Relaxed surfaces of GeCo5 (P-3m1)

Miller indices refer to the conventional cell with roughly a = 4.0 Å, c = 4.9 Å. A slab's termination, or an adsorbate's site, needn't be the most stable one. Unless it was free, the lattice is the bulk crystal's, which may come from another functional.

A (01-12) slab (25 Co and 5 Ge atoms, net moment 39.3 μB), relaxed in RPBE with the first 6 atoms held:
30
Lattice="4.0286 0 0 0 8.5897 0 0 0 22.3465" pbc="T T F"
Co 0 0.009 11.079
Co 2.014 4.272 11.124
Co 2.014 1.373 11.173
Ge 0 5.668 11.173
Co 2.014 7.064 11.223
Co 0 2.738 11.267
Ge 0 0.043 6.881
Co 0 2.867 7.106
Co 2.014 1.418 7.222
Co 2.014 4.23 7.212
Co 0 5.672 7.23
Co 2.014 7.21 7.167
Co 2.014 5.76 9.022
Co 0 1.387 9.086
Co 0 7.183 9.088
Ge 2.014 2.802 9.183
Co 0 4.234 9.167
Co 2.014 8.507 9.232
Co 2.014 2.829 13.114
Co 0 7.102 13.179
Ge 2.014 8.534 13.164
Co 0 1.36 13.261
Co 0 4.154 13.259
Co 2.014 5.576 13.324
Co 2.014 1.329 15.124
Co 0 5.665 15.116
Co 2.014 7.106 15.135
Co 2.014 4.126 15.18
Co 0 8.469 15.24
Ge 0 2.703 15.465

A (01-12) slab with O added as an adsorbate (50 Co, 10 Ge and 1 O atoms, net moment 79 μB), relaxed in RPBE with the first 36 atoms held:
61
Lattice="8.0571 0 0 0 8.5897 0 0 0 22.3465" pbc="T T F"
Ge 0 0.043 5.631
Ge 4.029 0.043 5.631
Co 0 2.867 5.856
Co 4.029 2.867 5.856
Co 2.014 7.21 5.917
Co 6.043 7.21 5.917
Co 2.014 1.418 5.972
Co 6.043 1.418 5.972
Co 2.014 4.23 5.962
Co 6.043 4.23 5.962
Co 0 5.672 5.98
Co 4.029 5.672 5.98
Co 0 1.387 7.836
Co 4.029 1.387 7.836
Co 2.014 5.76 7.772
Co 6.043 5.76 7.772
Co 0 7.183 7.838
Co 4.029 7.183 7.838
Ge 2.014 2.802 7.933
Ge 6.043 2.802 7.933
Co 0 4.234 7.917
Co 4.029 4.234 7.917
Co 2.014 8.507 7.982
Co 6.043 8.507 7.982
Co 0 0.009 9.829
Co 4.029 0.009 9.829
Co 2.014 1.373 9.923
Co 6.043 1.373 9.923
Co 2.014 4.272 9.874
Co 6.043 4.272 9.874
Ge 0 5.668 9.923
Ge 4.029 5.668 9.923
Co 0 2.738 10.017
Co 4.029 2.738 10.017
Co 2.014 7.064 9.973
Co 6.043 7.064 9.973
Co 2.247 2.829 11.838
Co 6.34 2.826 11.844
Co 0.218 7.08 11.935
Co 4.249 7.118 11.939
Ge 2.235 8.516 11.93
Ge 6.279 8.543 11.898
Co 0.24 1.33 12.02
Co 4.265 1.381 11.997
Co 4.3 4.114 11.995
Co 0.263 4.214 12.045
Co 2.292 5.573 12.051
Co 6.275 5.576 12.064
Co 6.239 1.333 13.85
Co 2.195 1.385 13.84
Co 4.204 5.611 13.841
Co 2.179 4.1 13.894
Co 6.238 4.114 13.904
Co 2.28 7.08 13.924
Co 6.102 7.132 13.86
Co 0.085 5.711 13.979
Co 4.185 8.529 13.97
Co 0.129 8.448 14.105
Ge 0.169 2.7 14.187
Ge 4.221 2.721 14.207
O 0.858 7.038 15.112

A (01-12) slab with O added as an adsorbate (50 Co, 10 Ge and 1 O atoms, net moment 79 μB), relaxed in RPBE with the first 36 atoms held:
61
Lattice="8.0571 0 0 0 8.5897 0 0 0 22.3465" pbc="T T F"
Ge 0 0.043 5.631
Ge 4.029 0.043 5.631
Co 0 2.867 5.856
Co 4.029 2.867 5.856
Co 2.014 7.21 5.917
Co 6.043 7.21 5.917
Co 2.014 1.418 5.972
Co 6.043 1.418 5.972
Co 2.014 4.23 5.962
Co 6.043 4.23 5.962
Co 0 5.672 5.98
Co 4.029 5.672 5.98
Co 0 1.387 7.836
Co 4.029 1.387 7.836
Co 2.014 5.76 7.772
Co 6.043 5.76 7.772
Co 0 7.183 7.838
Co 4.029 7.183 7.838
Ge 2.014 2.802 7.933
Ge 6.043 2.802 7.933
Co 0 4.234 7.917
Co 4.029 4.234 7.917
Co 2.014 8.507 7.982
Co 6.043 8.507 7.982
Co 0 0.009 9.829
Co 4.029 0.009 9.829
Co 2.014 1.373 9.923
Co 6.043 1.373 9.923
Co 2.014 4.272 9.874
Co 6.043 4.272 9.874
Ge 0 5.668 9.923
Ge 4.029 5.668 9.923
Co 0 2.738 10.017
Co 4.029 2.738 10.017
Co 2.014 7.064 9.973
Co 6.043 7.064 9.973
Co 2.316 2.813 11.865
Co 6.333 2.84 11.855
Ge 6.305 8.523 11.927
Ge 2.285 8.559 11.9
Co 0.266 1.352 12.028
Co 4.303 1.361 12.018
Co 0.304 4.139 11.976
Co 4.319 4.168 11.997
Co 6.344 5.567 12.005
Co 0.279 7.133 11.954
Co 4.259 7.103 11.955
Co 2.267 5.578 12.054
Co 0.147 5.629 13.831
Co 6.207 1.377 13.853
Co 2.154 4.12 13.914
Co 6.15 4.181 13.911
Co 4.132 5.642 13.867
Co 6.179 7.033 13.867
Co 2.21 7.135 13.921
Co 2.17 1.299 13.954
Co 4.286 8.476 14.006
Co 0.064 8.437 14.078
Ge 4.167 2.726 14.194
Ge 0.135 2.786 14.166
O 1.62 8.464 15.12

A (01-12) slab with O added as an adsorbate (50 Co, 10 Ge and 1 O atoms, net moment 79.6 μB), relaxed in RPBE with the first 36 atoms held:
61
Lattice="8.0571 0 0 0 8.5897 0 0 0 22.3465" pbc="T T F"
Ge 0 0.043 5.631
Ge 4.029 0.043 5.631
Co 0 2.867 5.856
Co 4.029 2.867 5.856
Co 2.014 7.21 5.917
Co 6.043 7.21 5.917
Co 2.014 1.418 5.972
Co 6.043 1.418 5.972
Co 2.014 4.23 5.962
Co 6.043 4.23 5.962
Co 0 5.672 5.98
Co 4.029 5.672 5.98
Co 0 1.387 7.836
Co 4.029 1.387 7.836
Co 2.014 5.76 7.772
Co 6.043 5.76 7.772
Co 0 7.183 7.838
Co 4.029 7.183 7.838
Ge 2.014 2.802 7.933
Ge 6.043 2.802 7.933
Co 0 4.234 7.917
Co 4.029 4.234 7.917
Co 2.014 8.507 7.982
Co 6.043 8.507 7.982
Co 0 0.009 9.829
Co 4.029 0.009 9.829
Co 2.014 1.373 9.923
Co 6.043 1.373 9.923
Co 2.014 4.272 9.874
Co 6.043 4.272 9.874
Ge 0 5.668 9.923
Ge 4.029 5.668 9.923
Co 0 2.738 10.017
Co 4.029 2.738 10.017
Co 2.014 7.064 9.973
Co 6.043 7.064 9.973
Co 6.043 2.826 11.858
Co 2.014 2.85 11.859
Ge 2.014 8.543 11.873
Ge 6.043 8.497 11.926
Co 4.039 1.361 11.991
Co 8.047 1.361 11.991
Co 4.05 4.182 12.037
Co 8.036 4.182 12.037
Co 0.018 7.06 11.961
Co 4.011 7.06 11.961
Co 2.014 5.536 12.066
Co 6.043 5.57 12.052
Co 2.014 1.333 13.841
Co 6.043 1.33 13.854
Co 6.043 4.174 13.922
Co 6.043 7.01 13.898
Co 2.014 7.296 13.893
Co 2.014 3.945 13.997
Co 0.149 5.665 13.975
Co 3.879 5.665 13.975
Co 4.084 8.491 13.962
Co 8.002 8.491 13.962
Ge 4.066 2.671 14.202
Ge 8.02 2.671 14.202
O 2.014 5.659 14.886

A (01-12) slab (50 Co and 10 Ge atoms, net moment 79.1 μB), relaxed in RPBE with the first 36 atoms held:
60
Lattice="8.0571 0 0 0 8.5897 0 0 0 22.3465" pbc="T T F"
Ge 0 0.043 5.631
Ge 4.029 0.043 5.631
Co 0 2.867 5.856
Co 4.029 2.867 5.856
Co 2.014 7.21 5.917
Co 6.043 7.21 5.917
Co 2.014 1.418 5.972
Co 6.043 1.418 5.972
Co 2.014 4.23 5.962
Co 6.043 4.23 5.962
Co 0 5.672 5.98
Co 4.029 5.672 5.98
Co 0 1.387 7.836
Co 4.029 1.387 7.836
Co 2.014 5.76 7.772
Co 6.043 5.76 7.772
Co 0 7.183 7.838
Co 4.029 7.183 7.838
Ge 2.014 2.802 7.933
Ge 6.043 2.802 7.933
Co 0 4.234 7.917
Co 4.029 4.234 7.917
Co 2.014 8.507 7.982
Co 6.043 8.507 7.982
Co 0 0.009 9.829
Co 4.029 0.009 9.829
Co 2.014 1.373 9.923
Co 6.043 1.373 9.923
Co 2.014 4.272 9.874
Co 6.043 4.272 9.874
Ge 0 5.668 9.923
Ge 4.029 5.668 9.923
Co 0 2.738 10.017
Co 4.029 2.738 10.017
Co 2.014 7.064 9.973
Co 6.043 7.064 9.973
Co 2.29 2.83 11.861
Co 6.321 2.828 11.861
Co 0.227 7.102 11.937
Co 4.255 7.108 11.937
Ge 2.247 8.539 11.908
Ge 6.278 8.539 11.908
Co 0.25 1.367 12.005
Co 4.278 1.367 12.006
Co 0.273 4.159 12.002
Co 4.303 4.152 12.006
Co 2.27 5.576 12.049
Co 6.291 5.579 12.055
Co 2.172 1.334 13.869
Co 6.2 1.332 13.869
Co 2.153 4.145 13.921
Co 6.179 4.14 13.922
Co 0.132 5.661 13.868
Co 4.166 5.664 13.863
Co 2.155 7.098 13.876
Co 6.187 7.104 13.878
Co 0.152 8.477 13.979
Co 4.177 8.473 13.981
Ge 0.15 2.721 14.198
Ge 4.178 2.717 14.2

A (0001) slab (30 Co and 6 Ge atoms, net moment 54.7 μB), relaxed in r2SCAN with the first 14 atoms held:
36
Lattice="3.999 0 0 0 6.9264 0 0 0 28.769" pbc="T T F"
Ge 0 0 11.926
Ge 1.999 3.463 11.926
Co 0 2.309 12.735
Co 1.999 5.772 12.735
Co 1.999 1.154 13.62
Co 0 4.618 13.62
Co 0 0 14.384
Co 1.999 3.463 14.384
Co 0 2.309 15.149
Co 1.999 5.772 15.149
Co 1.999 1.154 16.034
Co 0 4.618 16.034
Ge 0 0 16.843
Ge 1.999 3.463 16.843
Ge 0 0.001 7.128
Co 1.999 5.721 7.893
Co 0 2.352 7.998
Co 1.999 1.11 8.624
Co 0 4.648 8.741
Co 1.999 3.441 9.323
Co 0 0.03 9.554
Co 1.999 5.724 10.235
Co 0 2.336 10.284
Co 1.999 1.144 11.1
Co 0 4.625 11.14
Co 1.999 5.764 17.629
Co 0 2.319 17.669
Co 1.999 1.127 18.485
Co 0 4.666 18.534
Co 1.999 3.433 19.215
Co 0 0.023 19.446
Co 1.999 5.742 20.028
Co 0 2.354 20.145
Co 1.999 1.111 20.771
Co 0 4.669 20.876
Ge 1.999 3.463 21.641

A (0001) slab (15 Co and 3 Ge atoms, net moment 27 μB), relaxed in r2SCAN with the first 6 atoms held:
18
Lattice="3.999 0 0 -1.9995 3.4632 0 0 0 27.9604" pbc="T T F"
Ge 0 0 11.926
Co 0 2.309 12.735
Co 1.999 1.154 13.62
Co 0 0 14.384
Co 0 2.309 15.149
Co 1.999 1.154 16.034
Ge 0 0 7.094
Co 0 2.309 7.907
Co 1.999 1.154 8.61
Co 0 0 9.523
Co 0 2.309 10.25
Co 1.999 1.154 11.087
Ge 0 0 16.873
Co 0 2.309 17.604
Co 1.999 1.154 18.487
Co 0 0 19.44
Co 0 2.309 20.014
Co 1.999 1.154 20.75

A (01-12) slab (30 Co and 6 Ge atoms, net moment 53.9 μB), relaxed in r2SCAN with the first 12 atoms held:
36
Lattice="3.999 0 0 0 8.4939 0 0 0 24.133" pbc="T T F"
Co 0 0.018 11.019
Co 1.999 1.401 11.064
Co 0 2.785 11.109
Co 1.999 4.239 11.055
Ge 0 5.648 11.064
Co 1.999 7.058 11.073
Co 1.999 2.842 13.024
Co 0 1.388 13.078
Co 0 4.225 13.069
Co 1.999 5.609 13.114
Co 0 7.063 13.06
Ge 1.999 8.472 13.069
Ge 0 0.019 6.877
Co 1.999 1.435 7.129
Co 0 2.814 7.124
Co 1.999 4.24 7.126
Co 1.999 7.051 7.113
Co 0 5.662 7.157
Co 1.999 5.688 8.995
Co 0 1.37 9.065
Ge 1.999 2.808 9.074
Co 0 4.236 9.081
Co 0 7.1 9.067
Co 1.999 8.457 9.068
Co 1.999 1.391 15.052
Ge 0 2.818 15.059
Co 1.999 4.257 15.068
Co 0 5.664 15.065
Co 1.999 7.021 15.066
Co 0 8.433 15.138
Co 0 1.387 17.007
Co 1.999 2.812 17.009
Co 0 4.191 17.004
Co 0 7.069 17.02
Co 1.999 8.458 16.977
Ge 1.999 5.608 17.256

A (11-20) slab (30 Co and 6 Ge atoms, net moment 53.9 μB), relaxed in r2SCAN with the first 12 atoms held:
36
Lattice="4.9163 0 0 0 6.9264 0 0 0 24.0174" pbc="T T F"
Ge 0 0 11.009
Co 2.458 0 11.009
Co 1.694 2.309 11.009
Co 4.108 2.309 11.009
Co 0.809 4.618 11.009
Co 3.222 4.618 11.009
Co 0.809 1.154 13.008
Co 3.222 1.154 13.008
Ge 0 3.463 13.008
Co 2.458 3.463 13.008
Co 1.694 5.772 13.008
Co 4.108 5.772 13.008
Ge 0 0 6.826
Co 2.458 0 7.088
Co 1.628 2.305 7.095
Co 4.091 2.318 7.065
Co 0.825 4.608 7.065
Co 3.288 4.621 7.095
Co 0.798 1.123 9.013
Co 3.225 1.153 8.988
Ge 0 3.463 9.015
Co 2.458 3.463 9.014
Co 1.691 5.773 8.988
Co 4.118 5.803 9.013
Ge 0 0 15.002
Co 2.458 0 15.004
Co 1.691 2.31 15.029
Co 4.118 2.34 15.004
Co 0.798 4.587 15.004
Co 3.225 4.617 15.029
Co 3.288 1.158 16.922
Co 2.458 3.463 16.929
Co 1.628 5.769 16.922
Co 0.825 1.145 16.952
Co 4.091 5.782 16.952
Ge 0 3.463 17.192

A (10-10) slab (15 Co and 3 Ge atoms, net moment 26.8 μB), relaxed in r2SCAN with the first 6 atoms held:
18
Lattice="3.999 0 0 0 4.9163 0 0 0 23.2552" pbc="T T F"
Co 1.999 1.694 10.473
Co 1.999 4.108 10.473
Ge 0 0 11.628
Co 0 2.458 11.628
Co 1.999 0.809 12.782
Co 1.999 3.222 12.782
Co 0 1.637 7.196
Co 0 3.992 7.281
Ge 1.999 0.218 7.898
Co 1.999 2.655 8.138
Co 0 0.749 9.376
Co 0 3.168 9.411
Co 0 1.748 13.844
Co 0 4.167 13.879
Co 1.999 2.261 15.117
Ge 1.999 4.698 15.357
Co 0 0.925 15.974
Co 0 3.279 16.059

A (10-14) slab (45 Co and 9 Ge atoms, net moment 81.1 μB), relaxed in r2SCAN with the first 18 atoms held:
54
Lattice="3.999 0 0 0 14.6994 0 0 0 23.3908" pbc="T T F"
Co 0 2.466 10.537
Co 0 4.898 10.485
Co 0 7.37 10.547
Ge 0 9.816 10.537
Co 0 12.262 10.527
Co 0 0.035 10.589
Co 1.999 1.634 11.643
Co 1.999 4.106 11.706
Ge 1.999 6.552 11.695
Co 1.999 8.999 11.685
Co 1.999 11.471 11.748
Co 1.999 13.902 11.695
Co 0 5.735 12.843
Co 0 13.07 12.802
Co 0 0.842 12.864
Ge 0 3.289 12.854
Co 0 8.207 12.906
Co 0 10.638 12.854
Ge 1.999 4.975 7.078
Co 1.999 7.389 7.218
Co 1.999 12.249 7.198
Co 1.999 2.585 7.334
Co 1.999 9.827 7.264
Co 1.999 14.696 7.282
Ge 0 1.394 7.354
Co 0 11.34 8.079
Co 0 3.884 8.202
Co 0 6.42 8.22
Co 0 8.891 8.182
Co 0 13.797 8.177
Co 1.999 0.935 9.421
Co 1.999 5.741 9.429
Co 1.999 8.168 9.365
Co 1.999 10.65 9.415
Ge 1.999 13.119 9.407
Co 1.999 3.346 9.484
Co 1.999 9.759 13.906
Co 1.999 2.455 13.976
Co 1.999 4.937 14.026
Co 1.999 7.363 13.962
Co 1.999 12.17 13.97
Ge 1.999 14.685 13.984
Co 0 4.214 15.209
Co 0 6.684 15.171
Co 0 9.221 15.189
Co 0 14.007 15.214
Co 0 1.765 15.312
Ge 0 11.71 16.037
Co 1.999 3.277 16.127
Co 1.999 10.52 16.057
Co 1.999 13.108 16.109
Co 1.999 0.856 16.193
Co 1.999 5.715 16.172
Ge 1.999 8.13 16.312

A (01-11) slab (40 Co and 8 Ge atoms, net moment 72.3 μB), relaxed in r2SCAN with the first 18 atoms held:
48
Lattice="3.999 0 0 0 12.0273 0 0 0 25.3451" pbc="T T F"
Co 0 0.669 10.779
Co 1.999 6.682 10.779
Ge 1.999 1.994 11.257
Ge 0 8.008 11.257
Co 0 3.32 11.735
Co 1.999 9.334 11.735
Co 1.999 4.709 12.169
Co 0 10.723 12.169
Co 0 5.998 12.673
Co 1.999 12.012 12.673
Co 0 1.274 13.176
Co 1.999 7.288 13.176
Co 1.999 2.663 13.61
Co 0 8.677 13.61
Ge 0 3.989 14.088
Ge 1.999 10.003 14.088
Co 1.999 5.315 14.566
Co 0 11.328 14.566
Co 0 2.259 7.213
Co 1.999 3.423 7.666
Co 0 9.398 7.744
Co 0 4.703 8.077
Co 1.999 10.677 8.138
Ge 0 0.001 8.203
Ge 1.999 6.076 8.251
Co 1.999 1.316 8.842
Co 0 7.307 8.931
Co 1.999 8.607 9.163
Co 0 2.71 9.395
Co 1.999 4.068 9.897
Co 0 10.046 9.901
Co 0 5.327 10.371
Co 1.999 11.341 10.377
Co 1.999 0.656 14.974
Co 0 6.669 14.968
Co 0 1.915 15.448
Co 1.999 7.964 15.444
Co 1.999 3.273 15.95
Co 0 9.404 16.182
Co 1.999 10.704 16.414
Co 0 4.667 16.504
Ge 1.999 5.983 17.142
Ge 0 11.935 17.094
Co 0 7.334 17.207
Co 1.999 1.28 17.268
Co 1.999 8.613 17.601
Co 0 2.561 17.679
Co 1.999 3.724 18.132

A (12-32) slab (45 Co and 9 Ge atoms, net moment 81 μB), relaxed in r2SCAN with the first 18 atoms held:
54
Lattice="6.3374 0 0 1.2905 9.299 0 0 0 23.3151" pbc="T T F"
Co 5.692 0.51 10.502
Co 3.838 2.083 10.476
Co 1.889 3.605 10.507
Ge 6.337 5.159 10.502
Co 4.448 6.714 10.497
Co 2.5 8.236 10.528
Co 2.576 5.697 11.631
Co 1.896 1.029 11.652
Co 6.285 2.551 11.684
Co 4.43 4.124 11.658
Co 6.965 7.219 11.663
Ge 5.076 8.774 11.658
Co 0.024 0.013 12.787
Co 4.412 1.535 12.818
Ge 2.523 3.089 12.813
Co 6.972 4.644 12.808
Co 5.023 6.166 12.839
Co 3.169 7.739 12.813
Ge 5.107 3.553 7.025
Co 2.531 0.507 7.211
Co 0.656 2.066 7.185
Co 3.182 5.008 7.208
Co 1.29 6.696 7.245
Co 5.816 8.313 7.227
Ge 3.774 7.233 7.917
Co 5.05 1.063 8.141
Co 1.21 4.164 8.077
Co 1.9 8.827 8.126
Co 3.152 2.577 8.188
Co 5.676 5.685 8.187
Ge 1.279 1.549 9.391
Co 5.7 3.097 9.393
Co 3.793 4.603 9.4
Co 1.971 6.162 9.386
Co 6.416 7.735 9.352
Co 4.474 9.245 9.389
Co 0.553 2.086 13.929
Co 5.067 3.645 13.915
Co 3.161 5.151 13.922
Ge 1.244 6.7 13.924
Co 5.677 8.302 13.927
Co 2.445 0.513 13.963
Co 3.184 2.564 15.128
Co 5.709 5.671 15.127
Co 1.314 4.084 15.238
Co 3.811 7.185 15.174
Co 1.914 8.721 15.189
Ge 5.086 1.015 15.398
Co 1.233 1.552 16.07
Co 5.679 3.24 16.107
Co 1.867 6.182 16.13
Co 6.33 7.741 16.104
Co 4.336 9.234 16.088
Ge 3.753 4.696 16.29

A (10-13) slab (35 Co and 7 Ge atoms, net moment 62.8 μB), relaxed in r2SCAN with the first 16 atoms held:
42
Lattice="3.999 0 0 1.9995 11.4941 0 0 0 24.0922" pbc="T T F"
Co 1.999 1.405 10.16
Ge 3.999 10.467 10.416
Co 3.999 8.034 10.673
Co 3.999 5.568 10.86
Co 3.999 3.154 11.157
Co 3.999 0.741 11.454
Co 1.999 9.769 11.641
Ge 1.999 7.336 11.898
Co 1.999 4.903 12.154
Co 1.999 2.438 12.341
Co 1.999 0.024 12.638
Co 3.999 9.104 12.935
Co 3.999 6.638 13.122
Ge 3.999 4.206 13.379
Co 3.999 1.773 13.636
Co 1.999 10.801 13.823
Co 1.999 10.095 7.367
Ge 3.999 1.383 7.473
Co 1.999 7.492 7.544
Ge 1.999 4.993 7.661
Co 1.999 0.039 8.017
Co 1.999 2.524 8.048
Co 3.999 8.824 8.12
Co 3.999 6.326 8.515
Co 3.999 3.812 8.67
Co 1.999 8.834 9.408
Co 1.999 11.279 9.36
Co 1.999 6.394 9.775
Co 1.999 3.897 10.024
Co 1.999 8.39 14.099
Co 1.999 5.97 14.396
Co 1.999 3.482 14.572
Ge 1.999 1.006 14.843
Co 3.999 10.087 15.076
Co 3.999 7.706 15.393
Co 3.999 5.288 15.634
Co 3.999 0.446 16.031
Co 3.999 2.882 15.962
Ge 1.999 9.456 16.35
Co 1.999 6.973 16.468
Co 1.999 4.499 16.636
Co 1.999 2.095 16.894

A (11-21) slab (60 Co and 12 Ge atoms, net moment 108.4 μB), relaxed in r2SCAN with the first 26 atoms held:
72
Lattice="6.3374 0 0 1.2329 11.6014 0 0 0 25.133" pbc="T T F"
Ge 5.076 0.823 10.714
Ge 2.523 6.624 10.714
Co 1.889 4.281 11.019
Co 5.674 10.082 11.019
Co 1.314 1.899 11.353
Co 5.099 7.7 11.353
Co 4.43 5.38 11.64
Co 1.878 11.18 11.64
Co 3.761 3.059 11.928
Co 1.209 8.86 11.928
Co 3.187 0.677 12.262
Co 6.972 6.478 12.262
Ge 6.337 4.135 12.566
Ge 3.785 9.936 12.566
Co 5.703 1.792 12.871
Co 3.151 7.593 12.871
Co 2.576 5.211 13.205
Co 6.361 11.012 13.205
Co 1.907 2.891 13.493
Co 5.692 8.692 13.493
Co 1.238 0.571 13.78
Co 5.023 6.371 13.78
Co 4.448 3.989 14.114
Co 1.896 9.79 14.114
Ge 3.814 1.647 14.419
Ge 1.262 7.447 14.419
Ge 7.565 11.596 7.106
Co 3.374 3.601 7.545
Co 7.082 9.224 7.509
Co 2.558 1.148 7.717
Co 6.387 6.838 7.824
Co 5.073 2.034 8.117
Co 5.606 4.501 8.103
Co 3.079 10.391 8.089
Co 2.508 7.961 8.339
Ge 1.198 3.231 8.643
Co 1.936 5.575 8.578
Ge 4.957 8.991 8.556
Co 5.63 11.371 8.568
Co 4.389 6.681 9.106
Co 0.642 0.95 9.227
Co 3.846 4.426 9.593
Co 1.261 10.198 9.559
Co 3.195 2.118 9.784
Co 6.925 7.909 9.811
Co 6.329 5.54 10.082
Co 3.78 11.355 10.103
Co 5.739 3.144 10.399
Co 3.206 8.975 10.409
Co 0.579 5.097 14.724
Co 4.383 10.928 14.734
Co 6.342 2.717 15.03
Co 3.794 8.531 15.05
Co 5.694 0.351 15.349
Co 3.198 6.162 15.322
Co 6.277 9.645 15.54
Co 2.524 3.874 15.574
Co 1.91 1.52 15.906
Co 5.733 7.39 16.027
Ge 2.587 10.84 16.49
Co 4.493 2.701 16.565
Ge 5.166 5.08 16.577
Co 1.849 8.496 16.555
Co 1.277 6.111 16.794
Co 3.816 0.436 17.016
Co 0.706 3.68 17.044
Co 4.516 9.57 17.03
Co 3.735 7.234 17.309
Co 6.332 1.322 17.416
Co 3.041 4.848 17.624
Co 6.749 10.47 17.588
Ge 2.557 2.475 18.027
